Relaxed structures: P63/mmc Ru(0001) on P42/mnm ZnSb2O6(101)

8 cells of Ru(0001) on 1 of ZnSb2O6(101), with [1-100] along [010]; the film is strained by −0.2% and −3.6% in the plane and +1.1% along its normal. The learned potential PET-MAD placed the film on the substrate, for up to three pairs of terminations. DFT then relaxed up to 6 Å on each side of the interface, with the rest of the substrate held and the rest of the film rigid, and the same atoms of each slab alone.

The interface (O60Ru48Sb20Zn10), relaxed in r2SCAN+rVV10:
138
Lattice="4.6675 0 0 0 10.4047 0 0 0 48" pbc="T T F"
O 4.125 0.26 7.315
O 1.108 3.724 7.475
Zn 0.16 2.076 7.719
O 3.808 7.934 8.666
O 3.279 2.698 8.884
Sb 2.13 4.41 8.926
O 1.391 6.194 8.932
Sb 4.586 9.723 8.889
O 1.143 0.91 9.063
O 3.724 5.131 9.909
Sb 4.66 6.895 10.138
O 3.366 10.377 10.247
Sb 2.384 1.681 10.347
O 0.959 8.677 10.255
O 1.4 3.418 10.45
O 3.275 7.452 11.509
O 3.745 2.321 11.599
Zn 4.654 4.18 11.678
O 0.921 5.992 11.699
Zn 2.319 9.288 11.653
O 1.42 0.755 11.803
O 3.21 4.779 12.934
Sb 0 1.361 13.041
Sb 2.334 6.563 13.041
O 3.774 9.972 12.958
O 0.93 3.102 13.208
O 1.404 8.304 13.208
O 3.264 2.036 14.273
O 3.737 7.238 14.273
Sb 2.334 3.777 14.44
Sb 0 8.979 14.44
O 0.885 0.365 14.531
O 1.449 5.567 14.531
O 3.737 4.361 15.717
O 3.264 9.564 15.717
Zn 2.334 1.015 15.826
Zn 0 6.217 15.826
O 1.404 2.87 15.935
O 0.93 8.073 15.935
O 3.783 1.665 17.121
O 3.218 6.867 17.121
Sb 0 3.455 17.213
Sb 2.334 8.657 17.213
O 0.93 5.196 17.379
O 1.404 10.398 17.379
O 3.264 4.13 18.444
O 3.737 9.332 18.444
Sb 0 0.668 18.611
Sb 2.334 5.871 18.611
O 0.885 2.458 18.702
O 1.449 7.661 18.702
O 3.264 1.253 19.889
O 3.737 6.455 19.889
Zn 2.334 3.109 19.998
Zn 0 8.311 19.998
O 1.404 4.964 20.107
O 0.93 10.166 20.107
O 3.783 3.759 21.293
O 3.218 8.961 21.293
Sb 2.334 0.346 21.384
Sb 0 5.549 21.384
O 1.404 2.087 21.551
O 0.93 7.29 21.551
O 3.737 1.021 22.616
O 3.264 6.224 22.616
Sb 0.004 2.776 22.802
Sb 2.331 7.95 22.76
O 0.887 4.571 22.88
O 1.461 9.744 22.882
O 3.745 8.523 24.013
O 3.253 3.365 24.06
Zn 4.654 10.403 24.094
Zn 2.352 5.198 24.219
O 0.943 1.869 24.282
O 1.437 7.06 24.309
O 3.239 0.696 25.38
Sb 4.609 7.545 25.499
Sb 2.317 2.53 25.603
O 3.78 5.783 25.572
O 0.77 9.374 25.721
O 1.347 4.221 25.772
O 3.185 8.395 26.648
Sb 2.231 10.114 26.686
O 3.677 3.045 26.878
O 1.421 1.445 27.028
Sb 4.665 4.712 27.247
O 0.662 6.853 27.193
Zn 2.409 7.16 27.911
O 2.91 5.334 28.117
O 2.12 9.727 28.59
Ru 0.623 4.466 30.008
Ru 2.972 0.557 30.134
Ru 0.617 1.886 30.07
Ru 2.985 3.172 30.068
Ru 2.978 5.754 30.095
Ru 0.609 7.087 30.088
Ru 2.957 8.418 30.13
Ru 0.64 9.698 30.113
Ru 3.773 1.9 32.129
Ru 1.432 3.178 32.136
Ru 3.762 4.478 32.142
Ru 1.413 0.592 32.178
Ru 1.416 5.793 32.153
Ru 3.761 7.087 32.163
Ru 1.407 8.376 32.169
Ru 3.756 9.696 32.21
Ru 2.977 0.596 34.327
Ru 0.644 1.894 34.314
Ru 2.973 3.193 34.318
Ru 0.643 4.487 34.296
Ru 2.972 5.783 34.313
Ru 0.647 7.08 34.319
Ru 2.973 8.386 34.324
Ru 0.643 9.69 34.323
Ru 1.429 0.588 36.479
Ru 3.763 1.888 36.479
Ru 1.429 3.189 36.479
Ru 3.763 4.489 36.479
Ru 1.429 5.79 36.479
Ru 3.763 7.09 36.479
Ru 1.429 8.391 36.479
Ru 3.763 9.692 36.479
Ru 2.97 0.588 38.644
Ru 0.636 1.889 38.644
Ru 2.97 3.19 38.644
Ru 0.636 4.49 38.644
Ru 2.97 5.791 38.644
Ru 0.636 7.091 38.644
Ru 2.97 8.392 38.644
Ru 0.636 9.693 38.644
Ru 1.44 0.588 40.722
Ru 3.774 1.889 40.722
Ru 1.44 3.19 40.722
Ru 3.774 4.49 40.722
Ru 1.44 5.791 40.722
Ru 3.774 7.091 40.722
Ru 1.44 8.392 40.722
Ru 3.774 9.693 40.722

The strained slab of P63/mmc Ru(0001) alone (Ru48), relaxed in r2SCAN+rVV10:
48
Lattice="4.6675 0 0 0 10.4047 0 0 0 24" pbc="T T F"
Ru 2.968 0.571 6.679
Ru 0.634 1.871 6.679
Ru 2.968 3.172 6.679
Ru 0.634 4.473 6.679
Ru 2.968 5.773 6.679
Ru 0.634 7.074 6.679
Ru 2.968 8.374 6.679
Ru 0.634 9.675 6.679
Ru 1.425 0.571 8.756
Ru 3.759 1.871 8.756
Ru 1.425 3.172 8.756
Ru 3.759 4.473 8.756
Ru 1.425 5.773 8.756
Ru 3.759 7.074 8.756
Ru 1.425 8.374 8.756
Ru 3.759 9.675 8.756
Ru 2.973 0.571 10.902
Ru 0.639 1.871 10.902
Ru 2.973 3.172 10.902
Ru 0.639 4.473 10.902
Ru 2.973 5.773 10.902
Ru 0.639 7.074 10.902
Ru 2.973 8.374 10.902
Ru 0.639 9.675 10.902
Ru 1.422 0.571 13.07
Ru 3.755 1.872 13.07
Ru 1.422 3.172 13.07
Ru 3.755 4.473 13.07
Ru 1.422 5.773 13.07
Ru 3.755 7.074 13.07
Ru 1.422 8.374 13.07
Ru 3.755 9.675 13.07
Ru 2.962 0.572 15.234
Ru 0.628 1.873 15.234
Ru 2.962 3.173 15.234
Ru 0.628 4.474 15.234
Ru 2.962 5.774 15.234
Ru 0.628 7.075 15.234
Ru 2.962 8.376 15.234
Ru 0.628 9.676 15.234
Ru 1.433 0.572 17.313
Ru 3.767 1.873 17.313
Ru 1.433 3.173 17.313
Ru 3.767 4.474 17.313
Ru 1.433 5.774 17.313
Ru 3.767 7.075 17.313
Ru 1.433 8.375 17.313
Ru 3.767 9.676 17.313
